Relaxed surfaces of RuTa2V3 (P-3m1)

Miller indices refer to the conventional cell with roughly a = 4.4 Å, c = 5.4 Å. A slab's termination, or an adsorbate's site, needn't be the most stable one. Unless it was free, the lattice is the bulk crystal's, which may come from another functional.

A (11-20) slab (5 Ru, 10 Ta and 15 V atoms), relaxed in r2SCAN+rVV10:
30
Lattice="5.294 0 0 0 7.5746 0 0 0 23.6464" pbc="T T F"
Ta 3.514 2.558 7.404
Ta 1.78 5.017 7.404
V 2.647 0 7.519
V 0.867 2.495 7.532
V 4.427 5.08 7.532
Ru 0 0 7.662
Ta 1.812 1.281 9.638
V 4.443 1.279 9.623
Ru 0 3.787 9.625
V 2.647 3.787 9.609
V 0.851 6.296 9.623
Ta 3.482 6.294 9.638
Ru 0 0 11.823
V 2.647 0 11.823
V 0.861 2.51 11.823
Ta 3.517 2.542 11.823
Ta 1.777 5.032 11.823
V 4.433 5.064 11.823
Ta 1.812 1.281 14.008
V 4.443 1.279 14.024
Ru 0 3.787 14.021
V 2.647 3.787 14.037
V 0.851 6.296 14.024
Ta 3.482 6.294 14.008
Ru 0 0 15.985
V 2.647 0 16.128
V 0.867 2.495 16.115
V 4.427 5.08 16.115
Ta 3.514 2.558 16.242
Ta 1.78 5.017 16.242

A (10-12) slab (5 Ru, 10 Ta and 15 V atoms), relaxed in r2SCAN+rVV10:
30
Lattice="4.3732 0 0 0 9.2413 0 0 0 23.6248" pbc="T T F"
Ta 2.187 3.069 7.389
Ta 2.187 0.008 7.46
V 0 7.567 7.522
V 0 1.601 7.562
V 0 4.625 7.57
Ru 2.187 6.114 7.684
V 2.187 1.517 9.614
Ru 0 3.034 9.61
V 2.187 4.536 9.598
V 2.187 7.674 9.649
Ta 0 9.186 9.602
Ta 0 6.125 9.687
V 0 1.429 11.79
Ta 2.187 3.023 11.797
V 0 4.549 11.812
Ta 2.187 6.076 11.828
V 0 7.669 11.835
Ru 2.187 9.17 11.812
Ta 0 2.973 13.938
V 2.187 1.424 13.976
V 2.187 4.563 14.027
Ru 0 6.064 14.015
V 2.187 7.582 14.011
Ta 0 9.154 14.023
Ru 2.187 2.984 15.941
V 0 1.531 16.103
V 0 4.474 16.055
V 0 7.497 16.063
Ta 2.187 6.029 16.236
Ta 2.187 9.09 16.165

A (21-30) slab (16 Ru, 32 Ta and 48 V atoms), relaxed in r2SCAN+rVV10:
96
Lattice="5.294 0 0 0 23.1409 0 0 0 26.3518" pbc="T T F"
V 2.654 22.975 7.578
Ru 0.072 22.933 7.741
Ta 1.837 20.508 7.931
Ta 1.863 9.017 8.042
V 4.474 20.617 8.066
V 4.53 8.899 8.179
Ta 3.535 6.577 8.389
Ta 3.562 18.139 8.375
V 0.89 6.527 8.501
V 0.904 18.088 8.499
V 2.723 4.149 8.905
V 2.638 15.699 8.955
Ru 0.034 4.143 9.056
Ru 0.029 15.735 9.081
V 4.39 1.682 9.236
Ta 1.794 13.208 9.238
Ta 1.748 1.675 9.263
V 4.462 13.337 9.359
Ta 3.474 10.812 9.725
V 0.832 10.778 9.847
V 0.85 22.297 9.846
Ta 3.47 22.302 9.855
Ru 0.002 8.259 10.349
V 2.638 8.273 10.322
Ru 0.006 19.815 10.336
V 2.647 19.815 10.322
Ta 1.808 5.797 10.811
V 4.448 5.786 10.806
Ta 1.818 17.365 10.813
V 4.454 17.366 10.805
V 0.851 3.281 11.229
Ta 3.489 3.274 11.232
V 0.858 14.848 11.257
Ta 3.488 14.851 11.269
V 2.616 0.819 11.725
Ru 5.29 0.827 11.725
Ru 0 12.395 11.709
V 2.622 12.392 11.7
Ta 1.792 9.923 12.229
V 4.44 9.95 12.2
Ta 1.787 21.474 12.244
V 4.44 21.495 12.217
V 0.865 7.448 12.739
Ta 3.522 7.47 12.706
V 0.862 18.99 12.737
Ta 3.517 19.016 12.718
V 2.638 4.964 13.169
Ru 5.289 4.958 13.167
Ru 0.005 16.53 13.185
V 2.656 16.524 13.183
Ta 1.777 2.472 13.634
V 4.432 2.498 13.615
Ta 1.772 14.018 13.646
V 4.429 14.04 13.612
Ta 3.507 0.014 14.108
Ta 3.502 11.565 14.123
V 0.854 23.134 14.135
V 0.854 11.538 14.152
Ru 0 9.093 14.643
Ru 0.004 20.661 14.626
V 2.678 20.669 14.627
V 2.672 9.096 14.652
Ta 1.806 6.637 15.083
V 4.436 6.64 15.095
Ta 1.805 18.213 15.12
V 4.443 18.207 15.123
V 0.84 4.122 15.547
Ta 3.476 4.123 15.539
V 0.846 15.702 15.545
Ta 3.486 15.691 15.541
V 2.647 1.673 16.029
Ru 5.288 1.673 16.016
V 2.656 13.215 16.03
Ru 5.292 13.229 16.003
V 4.462 10.71 16.505
Ta 1.824 22.327 16.497
V 4.444 22.332 16.505
Ta 1.82 10.676 16.626
V 0.832 8.151 16.993
Ta 3.5 8.28 17.114
V 0.904 19.806 17.115
Ta 3.546 19.813 17.089
Ru 5.265 5.753 17.271
Ru 5.26 17.345 17.296
V 2.656 5.789 17.397
V 2.571 17.339 17.447
V 4.39 3.4 17.853
V 4.404 14.961 17.851
Ta 1.732 3.349 17.976
Ta 1.759 14.911 17.963
V 0.764 12.589 18.173
V 0.82 0.87 18.286
Ta 3.431 12.471 18.31
Ta 3.457 0.98 18.421
Ru 5.222 21.696 18.61
V 2.64 21.654 18.774

A (12-31) slab (16 Ru, 32 Ta and 48 V atoms), relaxed in r2SCAN+rVV10:
96
Lattice="9.2413 0 0 -0.143 13.7327 0 0 0 25.9695" pbc="T T F"
V 4.369 11.609 7.72
V 7.668 11.963 7.672
V 1.464 11.614 7.764
Ta 6.084 0.028 8.145
Ta 2.912 13.697 8.143
Ta 3.065 6.528 8.315
Ta 6.061 6.804 8.253
Ru 9.084 13.727 8.345
Ru -0.012 6.975 8.41
V 7.697 1.978 8.829
V 1.469 8.765 8.806
V 4.501 8.819 8.834
V 7.611 8.766 8.819
V 1.522 2.055 8.863
V 4.504 2.077 8.898
Ta 6.129 4.132 9.385
Ta 9.15 4.124 9.354
Ta 9.106 10.933 9.524
Ta 6.051 10.978 9.492
Ru 3.007 4.013 9.624
Ru 2.966 10.941 9.562
V 1.45 6.128 10.237
V 7.628 6.177 10.243
V 1.371 13.01 10.241
V 4.478 13.041 10.224
V 4.58 6.158 10.267
V 7.536 13.086 10.265
Ta 3.035 1.322 10.913
Ru 6.13 1.388 10.901
Ta 9.211 1.437 10.914
Ta 2.972 8.18 10.866
Ru 6.059 8.203 10.93
Ta 9.15 8.26 10.946
V 7.641 3.438 11.544
V 4.581 3.362 11.567
V 1.48 3.455 11.557
V 4.506 10.225 11.6
V 1.44 10.294 11.629
V 7.569 10.296 11.613
Ta 6.074 5.426 12.29
Ta 3.027 5.458 12.337
Ru 9.16 5.475 12.284
Ta 2.954 12.333 12.302
Ta 6.004 12.33 12.29
Ru 9.093 12.361 12.305
V 1.507 0.669 12.982
V 4.624 0.69 12.99
V 7.667 0.655 12.979
V 1.455 7.525 12.987
V 4.536 7.539 12.99
V 7.579 7.504 12.98
Ta 9.175 2.736 13.633
Ru 3.042 2.719 13.686
Ta 6.129 2.768 13.679
Ru 2.967 9.566 13.665
Ta 6.055 9.597 13.68
Ta 9.105 9.594 13.667
V 1.378 11.633 14.341
V 1.481 4.74 14.413
V 4.562 4.757 14.426
V 7.622 4.832 14.402
V 4.491 11.631 14.357
V 7.554 11.702 14.369
Ta 2.909 13.667 15.023
Ru 6 13.724 15.04
Ta 9.23 0.015 15.104
Ta 2.991 6.757 15.055
Ru 6.073 6.806 15.069
Ta 9.168 6.873 15.057
V 4.574 2.017 15.727
V 7.623 2.037 15.702
V 1.511 2.066 15.732
V 4.524 8.841 15.704
V 1.447 8.917 15.729
V 7.581 8.886 15.745
Ru 9.195 4.181 16.346
Ta 2.954 10.994 16.445
Ru 9.094 10.986 16.407
Ta 6.008 10.949 16.477
Ta 3.052 4.07 16.616
Ta 6.074 4.062 16.584
V 1.439 6.139 17.106
V 7.699 6.117 17.071
V 4.506 6.216 17.14
V 7.558 13.108 17.136
V 1.349 13.162 17.163
V 4.449 13.161 17.151
Ru 2.973 1.22 17.56
Ru 2.976 8.2 17.625
Ta 6.142 1.39 17.717
Ta 9.138 1.666 17.655
Ta 6.119 8.167 17.825
Ta 9.147 8.23 17.827
V 1.354 10.313 18.206
V 7.691 10.318 18.25
V 4.392 9.964 18.297

A (11-21) slab (12 Ru, 24 Ta and 36 V atoms), relaxed in r2SCAN+rVV10:
72
Lattice="6.8667 0 0 1.4888 12.6367 0 0 0 27.026" pbc="T T F"
Ru 8.278 12.565 7.823
V 1.868 1.644 7.964
V 6.169 8.174 8.023
Ta 4.067 3.114 8.192
Ta 1.373 9.636 8.16
V 6.355 4.864 8.577
V 3.478 11.227 8.552
Ta 4.084 0.273 8.657
Ta 1.418 6.674 8.697
V 6.147 1.932 9.163
V 3.451 8.285 9.162
Ru 1.374 3.634 9.503
Ru 5.547 9.964 9.529
V 3.371 5.233 9.761
V 7.611 11.6 9.848
Ta 5.547 6.937 10.097
Ta 1.394 0.62 10.185
V 3.463 2.229 10.479
V 7.621 8.595 10.493
Ta 5.481 3.94 10.75
Ta 2.796 10.25 10.826
V 0.743 5.62 11.137
V 4.928 11.902 11.178
Ru 5.458 0.911 11.489
Ru 2.761 7.236 11.467
V 0.649 2.611 11.829
V 4.835 8.903 11.821
Ta 2.768 4.232 12.15
Ta 6.936 10.535 12.216
V 4.816 5.904 12.48
V 2.14 12.204 12.527
Ta 2.717 1.245 12.844
Ta 6.885 7.563 12.834
V 4.827 2.884 13.166
V 2.135 9.186 13.202
Ru 6.865 4.546 13.488
Ru 4.179 10.853 13.538
V 2.042 6.213 13.824
V 6.218 12.515 13.86
Ta 6.839 1.518 14.182
Ta 4.159 7.836 14.192
V 2.038 3.195 14.499
V 6.229 9.495 14.546
Ta 4.109 4.864 14.81
Ta 1.41 11.167 14.877
V 2.04 0.152 15.197
V 6.21 6.496 15.205
Ru 4.098 1.851 15.537
Ru 1.416 8.163 15.559
V 6.117 3.497 15.848
V 3.434 9.779 15.889
Ta 1.382 5.149 16.2
Ta 5.564 11.459 16.276
V 6.093 0.533 16.547
V 3.423 6.804 16.533
Ta 1.295 2.142 16.841
Ta 5.497 8.462 16.929
V 3.434 3.799 17.178
V 7.674 10.166 17.265
Ru 5.497 5.435 17.497
Ru 2.804 11.765 17.523
V 3.408 0.83 17.863
V 7.594 7.114 17.864
Ta 2.76 8.725 18.329
Ta 5.472 2.49 18.369
V 4.69 10.535 18.449
V 0.7 4.172 18.474
Ta 6.978 12.285 18.834
Ta 2.805 5.763 18.866
V 4.876 7.226 19.003
V 0.821 1.118 19.062
Ru 2.766 2.835 19.203

A (21-32) slab (9 Ru, 18 Ta and 27 V atoms), relaxed in r2SCAN+rVV10:
54
Lattice="6.8667 0 0 -1.2964 10.1413 0 0 0 25" pbc="T T F"
Ta 0.13 5.661 7.516
Ta 4.291 9.146 7.532
V 0.954 0.402 7.612
V 1.993 7.544 7.624
V 5.012 4.079 7.659
Ru 2.963 2.29 7.788
Ta 5.615 1.644 8.62
Ta 2.766 5.108 8.631
V 3.507 0.027 8.722
V 0.799 3.324 8.672
V 4.926 6.776 8.698
Ru 0.079 8.417 8.78
Ta 2.851 7.867 9.944
Ta 1.415 1.079 9.992
V 3.546 2.805 9.953
Ru 5.579 4.488 9.955
V 0.749 6.13 9.985
V 4.885 9.577 9.986
Ru 4.192 0.549 11.24
V 6.217 2.243 11.239
Ta 1.475 3.895 11.221
V 3.533 5.597 11.227
Ta 5.583 7.295 11.253
V 0.836 8.957 11.262
V 2.137 1.655 12.5
Ta 4.21 3.368 12.519
V -0.537 5.034 12.512
Ru 1.489 6.726 12.5
V 3.514 8.417 12.488
Ta -1.232 10.083 12.481
V 2.142 4.494 13.738
Ta 4.261 6.156 13.747
V 4.924 1.067 13.761
Ru 0.082 2.761 13.76
V -0.555 7.854 13.773
Ta 1.502 9.556 13.779
V 0.728 0.505 15.047
Ta 2.859 2.231 15.008
V 4.96 3.874 15.014
V 2.228 7.322 15.015
Ru 4.266 8.963 15.045
Ta 0.126 5.584 15.056
Ru 2.898 5.034 16.22
V 0.767 3.283 16.278
V 4.919 6.675 16.302
V 2.178 10.127 16.328
Ta 5.526 1.666 16.38
Ta 0.212 8.344 16.369
Ru 1.311 1.02 17.212
V 4.832 9.372 17.341
V 3.32 2.908 17.388
V 0.985 5.908 17.376
Ta 5.553 4.305 17.468
Ta 2.847 7.79 17.484

A (11-23) slab (16 Ru, 32 Ta and 48 V atoms), relaxed in r2SCAN+rVV10:
96
Lattice="9.2413 0 0 -3.0328 13.8186 0 0 0 25.93" pbc="T T F"
V 4.516 13.433 7.648
V -1.407 13.112 7.75
V 1.492 13.158 7.756
Ta 0.01 1.426 8.163
Ta 3.067 1.399 8.157
Ta 6.129 7.949 8.294
Ta 3.114 8.23 8.279
Ru 6.122 1.368 8.352
Ru -0.141 8.481 8.392
V 1.423 10.282 8.809
V 4.669 3.437 8.874
V 1.611 3.453 8.886
V 7.573 3.475 8.862
V 4.724 10.208 8.859
V -1.591 10.259 8.853
Ta 3.103 5.537 9.369
Ta 0.018 5.573 9.384
Ta 3.086 12.4 9.524
Ta 6.126 12.472 9.478
Ru 6.125 5.459 9.603
Ru -0.024 12.462 9.569
V 1.501 0.736 10.236
V 4.534 0.734 10.233
V -1.601 7.611 10.218
V 1.54 7.608 10.208
V 7.677 0.73 10.273
V 4.577 7.584 10.27
Ta -0.044 2.843 10.868
Ru 3.038 2.83 10.893
Ta 6.13 2.791 10.95
Ta -0.023 9.73 10.942
Ta 3.039 9.675 10.856
Ru 6.12 9.674 10.874
V 4.528 4.859 11.547
V 1.534 4.877 11.552
V 7.677 4.868 11.559
V -1.614 11.789 11.565
V 1.532 11.772 11.636
V 4.615 11.76 11.609
Ta -0.049 6.919 12.24
Ta 3.018 0.034 12.296
Ta 6.084 0.034 12.289
Ru 9.172 0.052 12.289
Ru 3.022 6.922 12.281
Ta 6.127 6.919 12.318
V 1.448 2.136 12.942
V 4.536 9.018 12.943
V 4.546 2.112 12.979
V 7.667 2.107 12.987
V -1.585 9.013 12.951
V 1.513 8.99 12.989
Ru -0.061 4.203 13.649
Ta 6.076 4.206 13.612
Ta -0.056 11.091 13.634
Ru 3.031 11.074 13.641
Ta 6.118 11.092 13.641
Ta 3.01 4.207 13.69
V -1.603 13.172 14.294
V 4.555 13.184 14.321
V 1.428 6.248 14.378
V 4.526 6.258 14.371
V 7.674 6.266 14.383
V 1.542 13.155 14.365
Ta 2.984 1.396 14.988
Ru -0.077 8.296 15.037
Ta 6.073 8.334 14.98
Ta -0.078 1.451 15.074
Ru 6.083 1.451 15.056
Ta 3.005 8.283 15.062
V 1.422 3.518 15.722
V 4.562 3.515 15.712
V 7.625 3.542 15.66
V -1.573 10.391 15.697
V 1.46 10.39 15.694
V 4.525 10.396 15.657
Ru 6.078 5.667 16.327
Ru -0.048 12.482 16.361
Ta 6.083 12.544 16.406
Ta 2.943 5.552 16.546
Ta 3.044 12.473 16.452
Ta -0.141 5.589 16.561
V 1.35 7.673 17.044
V 1.538 0.844 17.121
V 4.552 0.866 17.078
V 7.479 0.917 17.071
V 4.629 7.65 17.068
V 7.534 7.689 17.056
Ru 3.102 2.645 17.538
Ta 6.073 3.177 17.637
Ru 6.081 9.757 17.578
Ta -0.153 2.896 17.651
Ta -0.105 9.727 17.773
Ta 2.951 9.699 17.767
V -1.563 11.786 18.174
V 1.335 11.832 18.18
V 4.654 11.511 18.282
